Relaxed structures from a DFT study of the ligand transfer F* + Hhfac → hfac* + HF, which hands hfac to a top Zr atom (originally bonded to 5 F and 3 O) on fluorinated monoclinic ZrO2(-111), with 18.0 F per nm²

They can include metastable forms and reference structures, such as a clean host or a free molecule. Learned potentials proposed many of the starting structures, and made any amorphous part.

A slab (C5F54H2O50Zr36), relaxed in r2SCAN+rVV10 with the first 48 atoms held:
147
Lattice="11.9703 0 0 -4.9808 11.1149 0 0 0 27.5" pbc="T T F"
F 9.416 1.998 6.005
F 3.769 5.708 6.004
F -1.879 9.416 6
F 6.556 1.361 6.582
F 0.907 5.067 6.582
F 7.224 8.771 6.582
F 2.499 2.951 6.812
F 8.819 6.657 6.812
F 3.168 10.36 6.813
F -0.054 2.424 6.918
F 6.268 6.127 6.92
F 0.618 9.832 6.919
F 1.662 0.015 7.116
F 7.983 3.722 7.116
F 2.332 7.427 7.116
F 10.669 0.321 7.457
F 5.018 4.027 7.456
F -0.633 7.733 7.457
Zr 9.733 2.516 7.792
Zr 4.082 6.221 7.793
Zr -1.568 9.925 7.79
O 4.276 0.652 7.855
O -1.375 4.358 7.854
O 4.945 8.062 7.856
Zr 6.382 0.217 8.083
Zr 0.73 3.923 8.081
Zr 7.05 7.628 8.082
Zr 3.832 2.529 8.253
Zr -1.818 6.235 8.253
Zr 4.502 9.94 8.254
F 8.421 0.907 8.529
F 2.77 4.612 8.528
F -2.88 8.319 8.529
Zr 0.496 0.382 8.725
Zr 6.815 4.087 8.724
Zr 1.165 7.793 8.724
F 1.828 2.098 8.913
F 8.149 5.802 8.914
F 2.499 9.507 8.915
O 5.924 2.207 8.965
O 0.273 5.912 8.964
O 6.593 9.617 8.966
O -0.662 2.122 9.224
O 5.658 5.827 9.225
O 0.008 9.533 9.225
O 8.57 3.279 9.473
O 2.92 6.984 9.473
O -2.73 10.69 9.473
O 3.85 2.964 10.198
O -1.8 6.67 10.2
O 4.524 10.372 10.2
O 6.657 0.246 10.515
O 1.003 3.946 10.513
O 7.327 7.65 10.516
O 0.224 0.289 10.84
O 6.545 3.993 10.839
O 0.891 7.697 10.839
Zr 5.552 2.021 11.125
Zr -0.092 5.726 11.126
Zr 6.23 9.428 11.13
O 4.252 0.462 11.31
Zr -0.284 2.361 11.34
O -1.4 4.167 11.313
Zr 6.035 6.068 11.339
O 4.921 7.871 11.309
Zr 0.386 9.772 11.336
Zr 8.609 3.545 11.539
Zr 2.956 7.245 11.546
Zr -2.695 10.951 11.546
O 9.719 1.737 11.564
O 4.069 5.441 11.563
O -1.578 9.147 11.565
Zr 8.426 0.171 11.744
Zr 2.766 3.884 11.751
Zr -2.879 7.589 11.753
O 1.777 1.908 12.036
O 8.101 5.612 12.036
O 2.446 9.314 12.028
O 7.321 1.96 12.376
O 1.668 5.663 12.368
O -3.977 9.368 12.368
O 4.471 2.94 12.679
O -1.173 6.638 12.686
O 5.154 10.341 12.689
O -0.255 2.623 13.407
O 6.066 6.332 13.403
O 0.416 10.03 13.404
O 2.67 0.088 13.661
O 8.972 3.774 13.661
O 3.333 7.497 13.66
O 2.394 3.69 13.905
O -3.25 7.398 13.905
O 3.077 11.097 13.877
F 0.182 0.102 13.965
F 6.49 3.816 13.951
F 0.85 7.506 13.976
Zr 1.508 1.818 14.149
Zr 7.824 5.528 14.145
Zr 2.18 9.229 14.142
F 5.536 1.283 14.326
F -0.099 4.978 14.362
F 6.226 8.68 14.359
Zr 4.488 3.363 14.624
Zr -1.156 7.066 14.631
Zr 5.17 10.766 14.639
Zr 7.606 1.982 14.716
Zr 1.945 5.675 14.807
Zr -3.702 9.382 14.811
O 9.703 1.532 14.992
O 4.05 5.245 14.992
O -1.591 8.95 15.008
Zr -1.417 3.377 15.11
Zr 4.905 7.088 15.112
Zr -0.737 10.795 15.1
F 3.298 1.877 15.437
F -2.357 5.57 15.423
F 3.963 9.282 15.425
F 0.333 2.173 15.762
F 6.658 5.881 15.757
F 1.008 9.571 15.757
F 5.86 2.932 16.038
F 8.4 3.421 15.972
F 2.762 7.147 15.987
F 6.555 10.333 16.049
F -2.88 10.862 15.982
F 0.19 6.64 16.069
F 7.38 0.791 16.19
F 1.786 4.515 16.298
F 8.125 8.216 16.298
F 4.59 0.203 16.888
F -1.081 3.925 16.885
F 5.254 7.643 16.879
F 4.458 11 17.751
F 4.879 4.82 17.932
F 4.212 2.807 18.371
F 2.549 10.371 18.579
O 9.117 2.369 18.703
H 8.711 3.296 18.702
O 7.386 4.2 18.724
C 8.549 0.092 18.753
H 6.009 1.186 18.836
C 8.106 1.544 18.775
C 6.798 1.921 18.846
C 6.523 3.318 18.773
C 5.05 3.78 18.764
F 4.188 10.893 19.894
F 4.689 4.168 19.991

A slab (C5F54H2O50Zr36), relaxed in r2SCAN+rVV10 with the first 48 atoms held:
147
Lattice="11.9703 0 0 -4.9808 11.1149 0 0 0 27.5" pbc="T T F"
F 9.416 1.998 6.005
F 3.769 5.708 6.004
F -1.879 9.416 6
F 6.556 1.361 6.582
F 0.907 5.067 6.582
F 7.224 8.771 6.582
F 2.499 2.951 6.812
F 8.819 6.657 6.812
F 3.168 10.36 6.813
F -0.054 2.424 6.918
F 6.268 6.127 6.92
F 0.618 9.832 6.919
F 1.662 0.015 7.116
F 7.983 3.722 7.116
F 2.332 7.427 7.116
F 10.669 0.321 7.457
F 5.018 4.027 7.456
F -0.633 7.733 7.457
Zr 9.733 2.516 7.792
Zr 4.082 6.221 7.793
Zr -1.568 9.925 7.79
O 4.276 0.652 7.855
O -1.375 4.358 7.854
O 4.945 8.062 7.856
Zr 6.382 0.217 8.083
Zr 0.73 3.923 8.081
Zr 7.05 7.628 8.082
Zr 3.832 2.529 8.253
Zr -1.818 6.235 8.253
Zr 4.502 9.94 8.254
F 8.421 0.907 8.529
F 2.77 4.612 8.528
F -2.88 8.319 8.529
Zr 0.496 0.382 8.725
Zr 6.815 4.087 8.724
Zr 1.165 7.793 8.724
F 1.828 2.098 8.913
F 8.149 5.802 8.914
F 2.499 9.507 8.915
O 5.924 2.207 8.965
O 0.273 5.912 8.964
O 6.593 9.617 8.966
O -0.662 2.122 9.224
O 5.658 5.827 9.225
O 0.008 9.533 9.225
O 8.57 3.279 9.473
O 2.92 6.984 9.473
O -2.73 10.69 9.473
O 3.852 2.962 10.203
O -1.799 6.67 10.197
O 4.52 10.376 10.201
O 6.655 0.241 10.516
O 1.01 3.947 10.516
O 7.322 7.652 10.511
O 0.224 0.29 10.839
O 6.542 3.992 10.839
O 0.895 7.698 10.84
Zr 5.559 2.019 11.131
Zr -0.094 5.725 11.126
Zr 6.224 9.431 11.128
O 4.253 0.461 11.319
Zr -0.283 2.363 11.333
O -1.398 4.166 11.302
Zr 6.036 6.066 11.337
O 4.92 7.872 11.314
Zr 0.386 9.771 11.338
Zr 8.606 3.54 11.542
Zr 2.957 7.245 11.542
Zr -2.694 10.948 11.543
O 9.724 1.737 11.565
O 4.069 5.44 11.562
O -1.582 9.146 11.56
Zr -2.883 7.588 11.747
Zr 8.421 0.18 11.756
Zr 2.773 3.88 11.756
O 1.782 1.906 12.036
O 8.095 5.614 12.03
O 2.45 9.317 12.036
O 7.324 1.958 12.366
O 1.671 5.661 12.376
O -3.985 9.369 12.367
O 4.48 2.935 12.697
O -1.175 6.644 12.677
O 5.144 10.345 12.689
O -0.249 2.625 13.401
O 6.062 6.318 13.406
O 0.411 10.015 13.406
O 9.003 3.805 13.645
O 2.657 0.069 13.657
O 3.332 7.484 13.659
O 2.402 3.688 13.911
O -3.255 7.4 13.894
O 3.067 11.098 13.913
F 0.172 0.106 13.971
F 6.509 3.801 13.967
F 0.848 7.504 13.97
Zr 1.517 1.813 14.143
Zr 7.83 5.524 14.144
Zr 2.181 9.223 14.147
F 5.566 1.258 14.349
F -0.103 4.995 14.343
F 6.218 8.677 14.348
Zr 4.508 3.362 14.644
Zr -1.163 7.073 14.625
Zr 5.164 10.771 14.636
Zr 7.594 1.959 14.828
Zr 1.946 5.682 14.772
Zr -3.711 9.382 14.795
O 9.709 1.541 15.007
O 4.047 5.24 15.01
O -1.606 8.952 15.02
Zr -1.415 3.388 15.07
Zr 4.905 7.084 15.106
Zr -0.743 10.789 15.1
F 3.319 1.85 15.402
F -2.36 5.591 15.427
F 3.973 9.272 15.43
F 0.351 2.194 15.753
F 6.657 5.871 15.758
F 1.017 9.585 15.758
F 5.897 2.9 16.046
F 8.413 3.466 15.96
F 2.74 7.152 15.971
F -2.917 10.87 15.974
F 0.165 6.661 16.069
F 6.522 10.324 16.055
F 7.464 0.799 16.318
F 1.719 4.541 16.276
F 8.101 8.211 16.28
F 4.574 0.183 16.883
F -1.073 3.945 16.854
F 5.227 7.589 16.894
F 3.888 3.659 17.655
H 1.276 1.19 18.084
O 2.164 1.686 18.094
O -0.265 1.178 18.401
F 9.245 2.283 18.506
C 1.905 2.836 18.656
C 3.135 3.716 18.782
C -0.393 2.293 18.922
F 2.82 4.989 19
C 0.679 3.213 19.116
C 10.162 2.667 19.399
H 0.517 4.191 19.536
F 10.024 3.98 19.614
F 3.909 3.292 19.785
F 9.906 2.031 20.554

A slab (C5F54H2O50Zr36), relaxed in r2SCAN+rVV10 with the first 48 atoms held:
147
Lattice="11.9703 0 0 -4.9808 11.1149 0 0 0 27.5" pbc="T T F"
F 9.416 1.998 6.005
F 3.769 5.708 6.004
F -1.879 9.416 6
F 6.556 1.361 6.582
F 0.907 5.067 6.582
F 7.224 8.771 6.582
F 2.499 2.951 6.812
F 8.819 6.657 6.812
F 3.168 10.36 6.813
F -0.054 2.424 6.918
F 6.268 6.127 6.92
F 0.618 9.832 6.919
F 1.662 0.015 7.116
F 7.983 3.722 7.116
F 2.332 7.427 7.116
F 10.669 0.321 7.457
F 5.018 4.027 7.456
F -0.633 7.733 7.457
Zr 9.733 2.516 7.792
Zr 4.082 6.221 7.793
Zr -1.568 9.925 7.79
O 4.276 0.652 7.855
O -1.375 4.358 7.854
O 4.945 8.062 7.856
Zr 6.382 0.217 8.083
Zr 0.73 3.923 8.081
Zr 7.05 7.628 8.082
Zr 3.832 2.529 8.253
Zr -1.818 6.235 8.253
Zr 4.502 9.94 8.254
F 8.421 0.907 8.529
F 2.77 4.612 8.528
F -2.88 8.319 8.529
Zr 0.496 0.382 8.725
Zr 6.815 4.087 8.724
Zr 1.165 7.793 8.724
F 1.828 2.098 8.913
F 8.149 5.802 8.914
F 2.499 9.507 8.915
O 5.924 2.207 8.965
O 0.273 5.912 8.964
O 6.593 9.617 8.966
O -0.662 2.122 9.224
O 5.658 5.827 9.225
O 0.008 9.533 9.225
O 8.57 3.279 9.473
O 2.92 6.984 9.473
O -2.73 10.69 9.473
O 3.851 2.964 10.198
O -1.799 6.671 10.198
O 4.521 10.374 10.203
O 6.658 0.241 10.516
O 1.004 3.944 10.51
O 7.325 7.652 10.514
O 0.224 0.288 10.84
O 6.544 3.993 10.84
O 0.893 7.7 10.839
Zr 5.557 2.021 11.127
Zr -0.093 5.724 11.125
Zr 6.226 9.43 11.129
O 4.252 0.462 11.312
Zr -0.285 2.362 11.337
O -1.399 4.166 11.308
Zr 6.036 6.067 11.337
O 4.922 7.872 11.317
Zr 0.387 9.772 11.336
Zr 8.607 3.54 11.544
Zr 2.955 7.243 11.543
Zr -2.693 10.95 11.543
O 9.721 1.735 11.564
O 4.07 5.441 11.56
O -1.578 9.146 11.565
Zr 2.769 3.885 11.747
Zr -2.88 7.587 11.75
Zr 8.421 0.177 11.757
O 1.779 1.909 12.033
O 8.098 5.613 12.033
O 2.452 9.315 12.037
O 7.322 1.957 12.37
O 1.666 5.662 12.36
O -3.978 9.368 12.367
O 4.476 2.94 12.679
O -1.175 6.636 12.682
O 5.149 10.348 12.694
O -0.257 2.619 13.407
O 6.063 6.317 13.406
O 0.421 10.034 13.404
O 2.663 0.081 13.659
O 8.993 3.792 13.657
O 3.326 7.472 13.656
O 2.399 3.699 13.9
O -3.25 7.395 13.902
O 3.071 11.098 13.913
F 0.181 0.104 13.969
F 6.504 3.802 13.968
F 0.846 7.508 13.966
Zr 1.514 1.822 14.139
Zr 7.832 5.52 14.145
Zr 2.18 9.22 14.145
F 5.547 1.287 14.34
F 6.235 8.678 14.348
F -0.096 4.98 14.357
Zr 4.493 3.364 14.627
Zr -1.155 7.063 14.628
Zr 5.169 10.771 14.639
Zr 7.592 1.971 14.799
Zr 1.948 5.68 14.802
Zr -3.693 9.38 14.789
O 9.701 1.534 15.021
O 4.054 5.244 15.024
O -1.589 8.946 15.002
Zr -1.414 3.38 15.104
Zr 4.91 7.086 15.097
Zr -0.735 10.793 15.095
F 3.291 1.879 15.421
F -2.354 5.579 15.433
F 3.984 9.251 15.391
F 0.353 2.178 15.759
F 6.669 5.887 15.759
F 1.013 9.577 15.758
F 8.404 3.453 15.975
F 2.75 7.164 15.978
F 6.559 10.327 16.047
F -2.879 10.852 15.981
F 5.838 2.95 16.062
F 0.194 6.643 16.064
F 7.379 0.827 16.285
F 1.785 4.524 16.296
F 8.121 8.228 16.294
F 4.617 0.259 16.849
F -1.06 3.926 16.877
F 5.253 7.625 16.878
F 4.306 10.636 17.644
H 0.294 1.548 18.249
O 11.295 1.27 18.277
F -1.769 9.406 18.352
O 1.843 1.139 18.546
C 11.288 0.052 18.758
C 4.905 10.605 18.861
C -3.29 11.108 18.974
C -4.558 10.466 19.127
F 4.897 9.35 19.291
C -2.043 10.279 19.347
H 7.329 9.459 19.501
F -0.983 11.039 19.553
F 9.139 0.232 19.682
F -2.273 9.554 20.456

A slab (C5F53HO50Zr36), relaxed in r2SCAN+rVV10 with the first 48 atoms held:
145
Lattice="11.9703 0 0 -4.9808 11.1149 0 0 0 27.5" pbc="T T F"
F 9.416 1.998 6.005
F 3.769 5.708 6.004
F -1.879 9.416 6
F 6.556 1.361 6.582
F 0.907 5.067 6.582
F 7.224 8.771 6.582
F 2.499 2.951 6.812
F 8.819 6.657 6.812
F 3.168 10.36 6.813
F -0.054 2.424 6.918
F 6.268 6.127 6.92
F 0.618 9.832 6.919
F 1.662 0.015 7.116
F 7.983 3.722 7.116
F 2.332 7.427 7.116
F 10.669 0.321 7.457
F 5.018 4.027 7.456
F -0.633 7.733 7.457
Zr 9.733 2.516 7.792
Zr 4.082 6.221 7.793
Zr -1.568 9.925 7.79
O 4.276 0.652 7.855
O -1.375 4.358 7.854
O 4.945 8.062 7.856
Zr 6.382 0.217 8.083
Zr 0.73 3.923 8.081
Zr 7.05 7.628 8.082
Zr 3.832 2.529 8.253
Zr -1.818 6.235 8.253
Zr 4.502 9.94 8.254
F 8.421 0.907 8.529
F 2.77 4.612 8.528
F -2.88 8.319 8.529
Zr 0.496 0.382 8.725
Zr 6.815 4.087 8.724
Zr 1.165 7.793 8.724
F 1.828 2.098 8.913
F 8.149 5.802 8.914
F 2.499 9.507 8.915
O 5.924 2.207 8.965
O 0.273 5.912 8.964
O 6.593 9.617 8.966
O -0.662 2.122 9.224
O 5.658 5.827 9.225
O 0.008 9.533 9.225
O 8.57 3.279 9.473
O 2.92 6.984 9.473
O -2.73 10.69 9.473
O 3.85 2.972 10.191
O -1.798 6.675 10.218
O 4.527 10.37 10.197
O 6.657 0.234 10.499
O 0.997 3.959 10.52
O 7.34 7.655 10.546
O 0.227 0.286 10.839
O 6.543 3.997 10.835
O 0.894 7.702 10.844
Zr 5.556 2.015 11.117
Zr 6.235 9.429 11.135
Zr -0.114 5.742 11.168
O 4.245 0.463 11.278
Zr -0.284 2.369 11.317
O -1.406 4.163 11.32
Zr 6.043 6.077 11.337
O 4.918 7.878 11.313
Zr 0.389 9.775 11.331
O 9.724 1.73 11.545
Zr 8.599 3.524 11.528
Zr 2.958 7.245 11.544
Zr -2.689 10.958 11.54
O 4.078 5.447 11.567
O -1.572 9.153 11.576
Zr 8.427 0.176 11.739
Zr 2.774 3.887 11.738
Zr -2.845 7.582 11.809
O 1.758 1.921 12.03
O 8.114 5.592 12.036
O 2.461 9.319 12.031
O 7.31 1.944 12.345
O 1.682 5.67 12.373
O -3.965 9.376 12.401
O 4.474 2.916 12.669
O 5.156 10.354 12.681
O -1.19 6.609 12.759
O -0.273 2.636 13.401
O 6.091 6.374 13.392
O 0.445 10.11 13.385
O 2.682 0.147 13.64
O 8.949 3.667 13.644
O 3.299 7.481 13.695
O 8.064 0.014 13.898
O 2.416 3.692 13.878
F 6.493 3.811 13.938
F 0.821 7.576 13.906
F 0.187 0.121 13.994
O -3.266 7.387 13.957
Zr 1.517 1.841 14.142
Zr 7.823 5.517 14.107
Zr 2.178 9.257 14.126
F 5.566 1.303 14.371
F -0.012 4.974 14.41
F 6.206 8.73 14.364
Zr 4.5 3.35 14.617
Zr 5.158 10.781 14.638
Zr 7.617 2 14.775
Zr 2.045 5.703 14.76
Zr -1.083 7.079 14.791
Zr -3.689 9.385 14.752
O 4.15 5.245 14.907
O -1.589 8.986 14.864
O 9.728 1.556 15.036
Zr -1.405 3.386 15.019
Zr 4.951 7.11 15.138
Zr -0.742 10.819 15.078
F -2.31 5.429 15.202
F 3.29 1.881 15.447
F 3.946 9.293 15.431
F 0.989 9.556 15.74
F 0.345 2.275 15.762
F 6.703 5.889 15.757
F 8.427 3.471 15.993
F 0.554 6.648 16
F -2.886 10.854 15.953
F 5.869 2.973 16.055
F 2.973 7.062 16.061
F 6.446 10.43 16.104
F 7.46 0.844 16.281
F 1.991 4.494 16.256
F 8.001 8.319 16.289
F 4.572 0.181 16.876
O -1.071 4.124 16.937
O -1.667 7.123 16.889
F 5.36 7.673 16.895
C -2.015 6.789 18.033
F 9.779 2.028 18.114
C -1.637 4.318 18.061
F -2.215 9.128 18.402
C -2.066 5.506 18.613
C 10.211 3.03 18.893
C -2.467 7.949 18.955
F 8.193 7.85 19.202
F -0.553 2.694 19.365
H 9.505 5.455 19.616
F 9.373 3.153 19.922
F -1.817 7.884 20.129
